Relaxed structures from a DFT study of these cases:
- the reaction MoF6 → MoF5* + F* at a full inhibitor layer of acetic acid (bound by AcOH + OH* → C2H3O2* + H2O; 5.4 per nm²), less one molecule per cell, on amorphous Al2O3 with 7.2 OH per nm²
- the reaction [C2H3O2]* + MoF6 → F* + [C2H3O2]MoF5* at a full inhibitor layer of acetic acid (bound by AcOH + OH* → C2H3O2* + H2O; 5.4 per nm²), less one molecule per cell, on amorphous Al2O3 with 7.2 OH per nm²
- the reaction O-H* + MoF6 → O-MoF5* + HF at a full inhibitor layer of acetic acid (bound by AcOH + OH* → C2H3O2* + H2O; 5.4 per nm²), less one molecule per cell, on amorphous Al2O3 with 7.2 OH per nm²
- MoF6 adsorbed on a full inhibitor layer of acetic acid (bound by AcOH + OH* → C2H3O2* + H2O; 5.4 per nm²), less one molecule per cell, on amorphous Al2O3 with 7.2 OH per nm²
- the reaction O-H* + MoF6 → O-MoF5* + HF at a full inhibitor layer of acetic acid (bound by AcOH + OH* → C2H3O2* + H2O; 5.4 per nm²) on amorphous Al2O3 with 7.2 OH per nm²
- the reaction [C2H3O2]* + MoF6 → F* + [C2H3O2]MoF5* at a full inhibitor layer of acetic acid (bound by AcOH + OH* → C2H3O2* + H2O; 5.4 per nm²) on amorphous Al2O3 with 7.2 OH per nm²
- MoF6 adsorbed on a full inhibitor layer of acetic acid (bound by AcOH + OH* → C2H3O2* + H2O; 5.4 per nm²) on amorphous Al2O3 with 7.2 OH per nm²

They can include metastable forms and reference structures, such as a clean host or a free molecule. Learned potentials proposed many of the starting structures, and made any amorphous part.

A slab (Al36C10F6H24MoO66), relaxed in r2SCAN+rVV10 with the first 52 atoms held:
143
Lattice="10.3634 0 0 -0.0736 10.699 0 0 0 27.5" pbc="T T F"
H 0.559 4.656 6
H 9.607 0.713 6.199
H 5.632 10.403 6.731
O 0.467 5.129 6.829
O 9.748 10.666 6.761
H 9.216 6.821 7.071
O 5.081 10.394 7.52
H 5.85 3.325 7.611
H 1.074 0.032 7.696
O 8.667 6.339 7.703
O 9.895 2.857 7.856
O 7.309 9.059 7.923
O 7.394 1.112 8.008
O 5.21 2.731 8.013
O 2.407 3.369 8.13
Al 9.449 4.684 8.081
Al 1.776 5.05 8.104
O 2.843 6.349 8.106
Al 8.641 10.293 8.097
O 1.708 0.529 8.281
Al 1.059 2.227 8.485
Al 5.694 1.061 8.626
O 7.882 4.029 8.639
O 9.609 8.793 8.656
Al 8.473 2.212 8.85
Al 5.698 9.097 8.78
Al 8.071 7.672 8.858
O 3.776 9.044 9.201
Al 3.864 3.176 9.336
O 0.419 4.942 9.326
O 9.387 0.712 9.424
Al 3.141 7.388 9.432
O 4.031 1.361 9.509
O 6.329 7.542 9.528
Al 2.936 10.63 9.5
O 5.972 10.427 9.972
Al 6.879 4.149 10.114
O 0.801 2.328 10.245
O 5.134 4.168 10.174
Al 10.305 8.272 10.16
O 1.593 7.613 10.329
O 9.011 7.104 10.36
O 7.605 2.534 10.503
O 2.728 4.054 10.619
Al 0.226 0.58 10.739
O 4.096 6.629 10.674
Al 0.954 4.024 10.781
O 1.936 10.629 10.955
O 7.274 5.504 11.122
Al 5.875 6.843 11.183
O 9.971 9.604 11.252
Al 4.009 4.947 11.604
Al 5.869 10.148 11.639
Al 8.895 5.897 11.664
O 10.034 4.517 11.902
Al 8.095 1.918 12.074
Al 2.007 7.342 12.129
O 6.399 8.507 12.109
O 9.739 1.283 12.227
O 6.922 0.656 12.486
O 2.454 5.69 12.555
O 5.283 5.931 12.617
Al 2.554 10.47 12.693
O 0.341 7.507 12.752
O 4.489 10.594 12.755
O 4.449 3.627 12.856
Al 10.073 9.145 12.934
O 2.892 8.618 13.097
O 2.338 1.502 13.21
O 7.692 3.235 13.164
O 8.581 5.927 13.396
O 0.887 10.262 13.55
Al 0.436 1.281 13.715
Al 6.055 3.568 13.726
Al 9.467 4.315 13.806
Al 6.937 8.613 13.842
Al 5.799 0.573 13.914
O 8.707 8.58 13.931
Al 3.526 2.549 13.988
O 0.153 2.927 14.228
Al 2.124 5.406 14.274
Al 5.097 6.165 14.318
Al 9.65 6.936 14.436
O 5.291 2.094 14.506
O 0.428 5.54 14.59
O 5.509 7.86 14.557
Al 3.677 8.33 14.746
O 6.813 10.178 14.759
O 2.716 3.859 14.89
O 3.424 6.509 14.856
O 6.097 4.868 14.953
O 9.564 0.91 15.226
O 0.432 8.044 15.431
O 8.691 4.003 15.507
H 3.497 0.587 15.584
F 3.053 1.491 15.603
H 2.089 3.55 15.613
O 4.096 10.039 15.605
Al 8.192 10.601 15.823
Al 9.777 2.636 15.916
O 8.465 6.616 15.875
Al 7.471 5.109 16.119
O 2.399 8.547 16.175
H 8.234 7.433 16.358
C 1.258 7.968 16.355
O 0.991 3.055 16.705
O 8.372 9.122 16.827
O 7.385 0.92 17.012
F 4.683 8.121 16.973
O 6.298 6.198 17.312
H 0.084 6.655 17.518
Mo 3.928 9.751 17.48
F 4.543 0.817 17.6
O 8.981 2.345 17.588
C 1.012 7.213 17.603
F 2.288 10.597 17.63
O 6.931 4.181 17.687
H 1.848 6.531 17.78
C 7.956 1.685 17.867
C 1.564 3.265 17.88
O 2.412 4.134 17.998
C 6.202 5.176 18.046
C 8.821 9.254 18.073
H 0.978 7.908 18.445
O 9.522 10.19 18.405
H 8.492 7.195 18.601
F 5.396 9.676 18.621
H 0.773 1.431 18.72
F 3.152 8.722 18.823
H 4.354 4.642 18.871
C 1.148 2.4 19.036
C 8.355 8.19 19.022
C 7.373 1.733 19.234
H 6.291 1.821 19.156
C 5.29 5.104 19.209
H 7.28 8.318 19.169
H 0.344 2.911 19.57
H 5.062 6.103 19.572
H 7.597 0.783 19.723
H 1.993 2.293 19.714
H 7.797 2.554 19.804
H 5.714 4.479 19.993
H 8.88 8.28 19.969

A slab (Al36C10H24O66), relaxed in r2SCAN+rVV10 with the first 52 atoms held:
136
Lattice="10.3634 0 0 -0.0736 10.699 0 0 0 27.5" pbc="T T F"
H 0.559 4.656 6
H 9.607 0.713 6.199
H 5.632 10.403 6.731
O 0.467 5.129 6.829
O 9.748 10.666 6.761
H 9.216 6.821 7.071
O 5.081 10.394 7.52
H 5.85 3.325 7.611
H 1.074 0.032 7.696
O 8.667 6.339 7.703
O 9.895 2.857 7.856
O 7.309 9.059 7.923
O 7.394 1.112 8.008
O 5.21 2.731 8.013
O 2.407 3.369 8.13
Al 9.449 4.684 8.081
Al 1.776 5.05 8.104
O 2.843 6.349 8.106
Al 8.641 10.293 8.097
O 1.708 0.529 8.281
Al 1.059 2.227 8.485
Al 5.694 1.061 8.626
O 7.882 4.029 8.639
O 9.609 8.793 8.656
Al 8.473 2.212 8.85
Al 5.698 9.097 8.78
Al 8.071 7.672 8.858
O 3.776 9.044 9.201
Al 3.864 3.176 9.336
O 0.419 4.942 9.326
O 9.387 0.712 9.424
Al 3.141 7.388 9.432
O 4.031 1.361 9.509
O 6.329 7.542 9.528
Al 2.936 10.63 9.5
O 5.972 10.427 9.972
Al 6.879 4.149 10.114
O 0.801 2.328 10.245
O 5.134 4.168 10.174
Al 10.305 8.272 10.16
O 1.593 7.613 10.329
O 9.011 7.104 10.36
O 7.605 2.534 10.503
O 2.728 4.054 10.619
Al 0.226 0.58 10.739
O 4.096 6.629 10.674
Al 0.954 4.024 10.781
O 1.936 10.629 10.955
O 7.274 5.504 11.122
Al 5.875 6.843 11.183
O 9.971 9.604 11.252
Al 4.009 4.947 11.604
Al 5.872 10.166 11.632
Al 8.894 5.908 11.68
O 10.034 4.518 11.909
Al 8.048 1.867 12.085
Al 2 7.292 12.109
O 6.401 8.509 12.122
O 9.719 1.265 12.237
O 4.414 10.612 12.543
O 6.843 0.665 12.555
O 2.448 5.64 12.564
O 5.27 5.944 12.622
O 0.325 7.463 12.734
Al 2.56 10.416 12.701
O 4.517 3.607 12.786
Al 10.066 9.111 12.92
O 2.882 8.56 13.032
O 7.714 3.207 13.185
O 2.341 1.425 13.387
O 8.596 5.919 13.43
O 0.868 10.224 13.545
Al 0.402 1.233 13.738
Al 6.074 3.473 13.748
Al 3.559 2.567 13.823
Al 9.465 4.288 13.786
Al 6.952 8.593 13.846
Al 5.538 0.398 14.001
O 8.732 8.559 13.963
O 0.14 2.895 14.236
Al 2.148 5.37 14.295
Al 5.118 6.14 14.33
O 5.181 2.038 14.51
Al 9.722 6.927 14.451
O 0.451 5.491 14.61
O 5.537 7.824 14.603
Al 3.688 8.333 14.66
O 6.808 10.149 14.742
O 3.445 6.472 14.842
O 2.75 3.77 14.857
O 6.109 4.811 14.942
O 4.134 10.141 14.953
O 9.56 0.895 15.265
O 0.584 8.007 15.404
O 8.687 4.008 15.512
H 2.141 3.431 15.569
Al 8.148 10.597 15.796
Al 9.746 2.633 15.909
O 8.53 6.642 15.923
H 3.972 10.374 15.872
Al 7.5 5.17 16.046
O 2.589 8.56 16.136
C 1.423 8.093 16.331
H 8.292 7.485 16.358
O 0.946 3.077 16.753
O 8.389 9.165 16.861
O 7.267 0.919 16.958
O 6.008 6.435 17.085
O 8.87 2.333 17.552
C 1.296 3.922 17.707
O 2.417 4.405 17.731
O 7.024 4.631 17.748
H 0.144 7.119 17.728
C 1.094 7.645 17.716
C 7.806 1.725 17.794
C 6.119 5.54 17.948
H 1.891 6.983 18.063
C 8.667 9.292 18.154
H 9.733 4.667 18.293
H 1.052 8.513 18.378
H 8.45 7.19 18.591
O 9.244 10.258 18.612
C 0.272 4.264 18.757
H 4.304 4.982 18.83
H 6.054 2.085 18.927
H 7.072 8.189 19.005
C 8.165 8.158 19.006
C 7.116 1.911 19.101
C 5.24 5.459 19.144
H 10.328 3.361 19.283
H 0.699 4.984 19.451
H 4.99 6.461 19.49
H 7.221 0.983 19.667
H 7.552 2.737 19.652
H 5.698 4.872 19.935
H 8.541 8.258 20.02

A slab (Al36C10F6H24MoO66), relaxed in r2SCAN+rVV10 with the first 52 atoms held:
143
Lattice="10.3634 0 0 -0.0736 10.699 0 0 0 27.5" pbc="T T F"
H 0.559 4.656 6
H 9.607 0.713 6.199
H 5.632 10.403 6.731
O 0.467 5.129 6.829
O 9.748 10.666 6.761
H 9.216 6.821 7.071
O 5.081 10.394 7.52
H 5.85 3.325 7.611
H 1.074 0.032 7.696
O 8.667 6.339 7.703
O 9.895 2.857 7.856
O 7.309 9.059 7.923
O 7.394 1.112 8.008
O 5.21 2.731 8.013
O 2.407 3.369 8.13
Al 9.449 4.684 8.081
Al 1.776 5.05 8.104
O 2.843 6.349 8.106
Al 8.641 10.293 8.097
O 1.708 0.529 8.281
Al 1.059 2.227 8.485
Al 5.694 1.061 8.626
O 7.882 4.029 8.639
O 9.609 8.793 8.656
Al 8.473 2.212 8.85
Al 5.698 9.097 8.78
Al 8.071 7.672 8.858
O 3.776 9.044 9.201
Al 3.864 3.176 9.336
O 0.419 4.942 9.326
O 9.387 0.712 9.424
Al 3.141 7.388 9.432
O 4.031 1.361 9.509
O 6.329 7.542 9.528
Al 2.936 10.63 9.5
O 5.972 10.427 9.972
Al 6.879 4.149 10.114
O 0.801 2.328 10.245
O 5.134 4.168 10.174
Al 10.305 8.272 10.16
O 1.593 7.613 10.329
O 9.011 7.104 10.36
O 7.605 2.534 10.503
O 2.728 4.054 10.619
Al 0.226 0.58 10.739
O 4.096 6.629 10.674
Al 0.954 4.024 10.781
O 1.936 10.629 10.955
O 7.274 5.504 11.122
Al 5.875 6.843 11.183
O 9.971 9.604 11.252
Al 4.009 4.947 11.604
Al 5.9 10.144 11.63
Al 8.89 5.908 11.672
O 10.035 4.528 11.903
Al 8.08 1.892 12.083
Al 1.989 7.32 12.106
O 6.414 8.495 12.132
O 9.741 1.277 12.234
O 6.908 0.642 12.527
O 2.432 5.672 12.542
O 5.282 5.944 12.625
O 4.468 10.596 12.609
O 0.321 7.497 12.744
Al 2.573 10.46 12.697
O 4.45 3.645 12.884
Al 10.065 9.146 12.923
O 2.887 8.592 13.023
O 7.716 3.246 13.15
O 2.382 1.453 13.371
O 8.581 5.933 13.415
O 0.886 10.243 13.535
Al 0.437 1.254 13.738
Al 6.077 3.548 13.714
Al 9.488 4.302 13.772
Al 5.661 0.484 13.932
Al 6.946 8.597 13.867
Al 3.564 2.56 14.047
O 8.728 8.589 13.964
O 0.171 2.916 14.217
Al 2.119 5.399 14.265
Al 5.097 6.148 14.331
Al 9.687 6.951 14.427
O 5.324 2.079 14.479
O 0.423 5.531 14.584
O 5.509 7.845 14.608
Al 3.685 8.319 14.632
O 3.42 6.503 14.817
O 6.773 10.156 14.765
O 2.714 3.867 14.911
O 6.125 4.865 14.956
O 4.012 10.175 15.082
O 9.523 0.92 15.215
O 0.617 8.004 15.4
O 8.72 3.997 15.484
H 2.082 3.558 15.632
Al 8.139 10.627 15.813
F 3.337 1.678 15.903
Al 9.791 2.629 15.901
O 8.434 6.688 15.875
Al 7.553 5.136 16.012
O 2.602 8.57 16.149
F 1.66 0.125 16.365
H 8.25 7.518 16.367
C 1.4 8.07 16.357
O 0.984 3.057 16.705
O 8.38 9.166 16.833
Mo 3.397 10.631 16.77
O 7.323 0.965 16.992
F 4.789 9.513 17.29
O 5.554 6.405 17.43
O 8.93 2.393 17.553
O 7.014 4.769 17.676
H 0.138 7.016 17.674
C 1.07 7.574 17.704
C 7.885 1.76 17.827
F 4.352 1.109 17.873
C 1.558 3.226 17.893
O 2.384 4.104 18.053
C 5.982 5.443 18.094
H 1.896 6.966 18.079
C 8.652 9.3 18.134
H 4.465 7.161 18.258
F 2.629 10.028 18.342
H 0.996 8.426 18.385
H 0.809 1.319 18.611
H 8.309 7.228 18.605
O 9.283 10.243 18.566
F 3.85 7.524 18.907
C 1.164 2.275 18.989
C 8.072 8.219 18.996
H 6.983 8.315 18.976
H 6.185 2.004 19.065
H 4.41 4.49 19.104
C 7.263 1.902 19.168
C 5.346 4.998 19.366
H 0.344 2.725 19.552
H 7.458 0.978 19.717
H 2.007 2.143 19.665
H 7.696 2.743 19.701
H 5.994 4.322 19.914
H 5.066 5.859 19.969
H 8.438 8.315 20.015

A slab (Al36C10F5H23MoO66), relaxed in r2SCAN+rVV10 with the first 52 atoms held:
141
Lattice="10.3634 0 0 -0.0736 10.699 0 0 0 27.5" pbc="T T F"
H 0.559 4.656 6
H 9.607 0.713 6.199
H 5.632 10.403 6.731
O 0.467 5.129 6.829
O 9.748 10.666 6.761
H 9.216 6.821 7.071
O 5.081 10.394 7.52
H 5.85 3.325 7.611
H 1.074 0.032 7.696
O 8.667 6.339 7.703
O 9.895 2.857 7.856
O 7.309 9.059 7.923
O 7.394 1.112 8.008
O 5.21 2.731 8.013
O 2.407 3.369 8.13
Al 9.449 4.684 8.081
Al 1.776 5.05 8.104
O 2.843 6.349 8.106
Al 8.641 10.293 8.097
O 1.708 0.529 8.281
Al 1.059 2.227 8.485
Al 5.694 1.061 8.626
O 7.882 4.029 8.639
O 9.609 8.793 8.656
Al 8.473 2.212 8.85
Al 5.698 9.097 8.78
Al 8.071 7.672 8.858
O 3.776 9.044 9.201
Al 3.864 3.176 9.336
O 0.419 4.942 9.326
O 9.387 0.712 9.424
Al 3.141 7.388 9.432
O 4.031 1.361 9.509
O 6.329 7.542 9.528
Al 2.936 10.63 9.5
O 5.972 10.427 9.972
Al 6.879 4.149 10.114
O 0.801 2.328 10.245
O 5.134 4.168 10.174
Al 10.305 8.272 10.16
O 1.593 7.613 10.329
O 9.011 7.104 10.36
O 7.605 2.534 10.503
O 2.728 4.054 10.619
Al 0.226 0.58 10.739
O 4.096 6.629 10.674
Al 0.954 4.024 10.781
O 1.936 10.629 10.955
O 7.274 5.504 11.122
Al 5.875 6.843 11.183
O 9.971 9.604 11.252
Al 4.009 4.947 11.604
Al 5.895 10.148 11.631
Al 8.891 5.905 11.669
O 10.035 4.529 11.903
Al 8.082 1.89 12.081
Al 1.993 7.32 12.106
O 6.419 8.5 12.122
O 9.743 1.276 12.236
O 6.903 0.645 12.529
O 2.436 5.669 12.537
O 5.28 5.941 12.619
O 4.464 10.594 12.62
Al 2.566 10.463 12.701
O 0.334 7.504 12.755
O 4.451 3.637 12.882
Al 10.068 9.148 12.926
O 2.889 8.593 13.028
O 7.723 3.241 13.151
O 2.378 1.453 13.385
O 8.585 5.946 13.409
O 0.882 10.251 13.54
Al 6.083 3.53 13.714
Al 0.425 1.263 13.75
Al 9.461 4.311 13.786
Al 5.662 0.477 13.941
Al 6.956 8.599 13.854
Al 3.569 2.556 14.046
O 8.734 8.589 13.966
O 0.15 2.927 14.229
Al 2.129 5.386 14.258
Al 5.117 6.135 14.33
Al 9.699 6.948 14.43
O 5.317 2.07 14.487
O 0.438 5.534 14.586
O 5.517 7.842 14.578
Al 3.711 8.304 14.618
O 3.436 6.485 14.813
O 6.779 10.151 14.766
O 2.714 3.853 14.921
O 6.13 4.837 14.935
O 4.039 10.163 15.112
O 9.513 0.934 15.223
O 0.618 8.029 15.418
O 8.688 4.035 15.497
H 2.068 3.543 15.625
Al 8.136 10.633 15.819
F 3.336 1.645 15.942
Al 9.749 2.655 15.906
O 8.524 6.677 15.899
Al 7.507 5.192 16.063
O 2.63 8.544 16.134
H 8.294 7.516 16.349
C 1.448 7.991 16.331
F 1.648 0.086 16.39
O 0.953 3.065 16.716
O 8.406 9.181 16.839
Mo 3.381 10.587 16.783
O 7.298 0.969 16.983
O 6.016 6.435 17.031
F 4.76 9.459 17.342
H 1.829 6.341 17.543
O 8.893 2.402 17.562
C 1.241 7.27 17.6
H 0.197 7.005 17.729
C 7.843 1.773 17.821
O 7.022 4.658 17.764
F 4.292 1.046 17.94
C 1.51 3.231 17.906
C 6.109 5.564 17.926
O 2.297 4.143 18.097
C 8.717 9.313 18.127
F 2.6 9.918 18.345
H 1.629 7.855 18.433
H 0.803 1.294 18.583
H 8.476 7.215 18.575
O 9.304 10.285 18.558
H 4.352 4.881 18.848
C 1.156 2.243 18.98
H 6.134 2.214 18.975
H 7.136 8.249 19.029
C 8.227 8.19 18.996
C 7.175 1.937 19.139
C 5.208 5.516 19.104
H 4.828 6.512 19.325
H 7.18 0.971 19.645
H 2.017 2.101 19.631
H 0.346 2.667 19.577
H 7.682 2.687 19.737
H 5.714 5.082 19.964
H 8.637 8.285 19.997

A slab (Al36C10F6H24MoO66), relaxed in r2SCAN+rVV10 with the first 52 atoms held:
143
Lattice="10.3634 0 0 -0.0736 10.699 0 0 0 27.5" pbc="T T F"
H 0.559 4.656 6
H 9.607 0.713 6.199
H 5.632 10.403 6.731
O 0.467 5.129 6.829
O 9.748 10.666 6.761
H 9.216 6.821 7.071
O 5.081 10.394 7.52
H 5.85 3.325 7.611
H 1.074 0.032 7.696
O 8.667 6.339 7.703
O 9.895 2.857 7.856
O 7.309 9.059 7.923
O 7.394 1.112 8.008
O 5.21 2.731 8.013
O 2.407 3.369 8.13
Al 9.449 4.684 8.081
Al 1.776 5.05 8.104
O 2.843 6.349 8.106
Al 8.641 10.293 8.097
O 1.708 0.529 8.281
Al 1.059 2.227 8.485
Al 5.694 1.061 8.626
O 7.882 4.029 8.639
O 9.609 8.793 8.656
Al 8.473 2.212 8.85
Al 5.698 9.097 8.78
Al 8.071 7.672 8.858
O 3.776 9.044 9.201
Al 3.864 3.176 9.336
O 0.419 4.942 9.326
O 9.387 0.712 9.424
Al 3.141 7.388 9.432
O 4.031 1.361 9.509
O 6.329 7.542 9.528
Al 2.936 10.63 9.5
O 5.972 10.427 9.972
Al 6.879 4.149 10.114
O 0.801 2.328 10.245
O 5.134 4.168 10.174
Al 10.305 8.272 10.16
O 1.593 7.613 10.329
O 9.011 7.104 10.36
O 7.605 2.534 10.503
O 2.728 4.054 10.619
Al 0.226 0.58 10.739
O 4.096 6.629 10.674
Al 0.954 4.024 10.781
O 1.936 10.629 10.955
O 7.274 5.504 11.122
Al 5.875 6.843 11.183
O 9.971 9.604 11.252
Al 4.009 4.947 11.604
Al 5.876 10.173 11.631
Al 8.887 5.888 11.659
O 10.042 4.522 11.912
Al 8.053 1.875 12.092
Al 2.021 7.313 12.133
O 6.376 8.503 12.128
O 9.728 1.269 12.242
O 6.849 0.674 12.549
O 4.414 10.641 12.508
O 2.428 5.637 12.557
O 5.275 5.937 12.608
Al 2.579 10.433 12.722
O 4.526 3.601 12.767
O 0.372 7.526 12.831
Al 10.065 9.164 12.927
O 2.908 8.57 13.065
O 7.721 3.219 13.194
O 2.338 1.464 13.37
O 8.602 5.923 13.405
O 0.88 10.248 13.572
Al 0.421 1.264 13.745
Al 6.071 3.481 13.741
Al 3.557 2.596 13.845
Al 9.479 4.303 13.79
Al 6.94 8.578 13.846
O 8.719 8.577 13.926
Al 5.514 0.415 13.985
O 0.133 2.916 14.258
Al 2.141 5.369 14.295
Al 5.095 6.121 14.304
Al 9.683 6.965 14.405
O 5.186 2.056 14.508
O 0.446 5.559 14.634
O 5.573 7.777 14.653
Al 3.739 8.33 14.707
O 6.764 10.133 14.711
O 3.441 6.467 14.812
O 2.842 3.832 14.887
O 6.113 4.831 14.942
O 4.091 10.189 14.892
O 9.49 0.9 15.244
O 8.722 4.045 15.522
O 0.311 8.149 15.677
O 8.383 6.719 15.84
H 3.932 10.381 15.825
Al 8.061 10.638 15.786
Al 9.693 2.596 15.92
H 2.799 3.727 15.925
Al 7.517 5.163 16.018
F 3.043 8.459 16.263
H 8.209 7.522 16.371
O 7.108 1.004 16.823
C 0.714 7.997 16.819
O 0.845 2.68 16.856
O 8.262 9.235 16.903
H 0.318 5.939 17.02
O 2.658 3.809 17.387
O 8.65 2.443 17.512
H 1.943 6.469 17.527
C 0.876 6.716 17.536
O 0.981 9.096 17.546
O 6.676 5.144 17.567
C 7.577 1.829 17.686
C 1.519 3.401 17.682
F 3.164 10.684 17.784
C 8.416 9.477 18.206
H 5.822 2.537 18.601
H 0.56 6.806 18.576
O 8.901 10.512 18.618
H 10.318 4.258 18.842
C 7.181 5.25 18.776
H 6.91 8.124 18.837
C 6.756 2.058 18.906
H 8.536 7.478 18.946
Mo 2.004 9.825 18.933
F 1.136 0.678 19.041
C 0.903 3.74 19.001
O 8.38 5.261 19.004
F 3.035 8.3 18.951
C 7.939 8.38 19.097
H 6.5 1.096 19.349
H 0.65 2.824 19.532
H 7.287 2.679 19.621
H 1.579 4.35 19.595
H 5.383 4.607 19.745
H 5.611 6.335 19.709
C 6.136 5.388 19.849
H 8.007 8.682 20.138
F 0.853 9.072 20.156
F 3.057 10.358 20.342
H 6.589 5.362 20.836

A slab (Al36C10F6H24MoO66), relaxed in r2SCAN+rVV10 with the first 52 atoms held:
143
Lattice="10.3634 0 0 -0.0736 10.699 0 0 0 27.5" pbc="T T F"
H 0.559 4.656 6
H 9.607 0.713 6.199
H 5.632 10.403 6.731
O 0.467 5.129 6.829
O 9.748 10.666 6.761
H 9.216 6.821 7.071
O 5.081 10.394 7.52
H 5.85 3.325 7.611
H 1.074 0.032 7.696
O 8.667 6.339 7.703
O 9.895 2.857 7.856
O 7.309 9.059 7.923
O 7.394 1.112 8.008
O 5.21 2.731 8.013
O 2.407 3.369 8.13
Al 9.449 4.684 8.081
Al 1.776 5.05 8.104
O 2.843 6.349 8.106
Al 8.641 10.293 8.097
O 1.708 0.529 8.281
Al 1.059 2.227 8.485
Al 5.694 1.061 8.626
O 7.882 4.029 8.639
O 9.609 8.793 8.656
Al 8.473 2.212 8.85
Al 5.698 9.097 8.78
Al 8.071 7.672 8.858
O 3.776 9.044 9.201
Al 3.864 3.176 9.336
O 0.419 4.942 9.326
O 9.387 0.712 9.424
Al 3.141 7.388 9.432
O 4.031 1.361 9.509
O 6.329 7.542 9.528
Al 2.936 10.63 9.5
O 5.972 10.427 9.972
Al 6.879 4.149 10.114
O 0.801 2.328 10.245
O 5.134 4.168 10.174
Al 10.305 8.272 10.16
O 1.593 7.613 10.329
O 9.011 7.104 10.36
O 7.605 2.534 10.503
O 2.728 4.054 10.619
Al 0.226 0.58 10.739
O 4.096 6.629 10.674
Al 0.954 4.024 10.781
O 1.936 10.629 10.955
O 7.274 5.504 11.122
Al 5.875 6.843 11.183
O 9.971 9.604 11.252
Al 4.009 4.947 11.604
Al 5.878 10.172 11.631
Al 8.89 5.885 11.656
O 10.041 4.516 11.911
Al 8.052 1.877 12.092
Al 2.018 7.314 12.132
O 6.369 8.502 12.133
O 9.726 1.268 12.243
O 6.848 0.676 12.547
O 4.414 10.643 12.502
O 2.43 5.64 12.562
O 5.273 5.94 12.616
Al 2.581 10.432 12.722
O 4.53 3.6 12.764
O 0.364 7.521 12.823
Al 10.063 9.163 12.925
O 2.904 8.569 13.066
O 7.72 3.221 13.196
O 2.34 1.467 13.368
O 8.598 5.913 13.4
O 0.883 10.246 13.567
Al 0.427 1.26 13.739
Al 6.071 3.49 13.745
Al 3.557 2.601 13.843
Al 9.473 4.295 13.79
Al 6.928 8.583 13.854
O 8.707 8.59 13.916
Al 5.507 0.423 13.979
O 0.133 2.909 14.254
Al 2.136 5.376 14.3
Al 5.087 6.13 14.312
Al 9.675 6.959 14.397
O 5.186 2.062 14.512
O 0.435 5.547 14.63
O 5.555 7.79 14.664
Al 3.717 8.34 14.721
O 6.751 10.147 14.714
O 3.43 6.479 14.827
O 2.851 3.842 14.885
O 4.07 10.204 14.881
O 6.107 4.838 14.954
O 9.51 0.886 15.252
O 8.714 4.013 15.536
O 0.281 8.143 15.632
O 8.354 6.716 15.797
H 3.846 10.43 15.793
Al 8.086 10.599 15.768
Al 9.722 2.589 15.921
H 2.829 3.759 15.923
Al 7.522 5.15 16.025
F 3.005 8.506 16.27
H 8.245 7.5 16.369
O 0.885 2.744 16.832
C 0.646 8.044 16.793
O 7.189 0.951 16.894
O 8.281 9.214 16.877
H 0.497 5.956 16.98
O 2.683 3.883 17.385
O 0.845 9.168 17.487
F 2.797 0.356 17.598
O 8.753 2.375 17.557
O 6.75 5.086 17.611
C 0.837 6.805 17.567
C 7.673 1.774 17.748
C 1.542 3.476 17.663
H 6.267 7.791 17.668
H 1.903 6.714 17.793
H 5.698 9.43 17.86
C 7.78 9.268 18.132
C 6.4 8.694 18.264
H 0.278 6.87 18.503
H 5.913 2.411 18.716
C 7.296 5.525 18.73
F 0.505 0.728 18.819
H 10.313 4.327 18.797
O 8.457 5.897 18.801
Mo 1.704 10.124 18.83
F 3.008 8.83 18.95
C 6.89 2.005 18.991
C 0.904 3.827 18.973
O 8.388 9.78 19.04
H 6.16 8.513 19.308
H 6.731 1.049 19.49
H 0.674 2.915 19.523
H 1.562 4.463 19.558
H 5.472 6.138 19.639
H 7.414 2.689 19.652
C 6.35 5.543 19.896
H 5.986 4.534 20.094
F 0.781 9.228 20.132
F 2.683 0.322 20.154
H 6.838 5.946 20.779
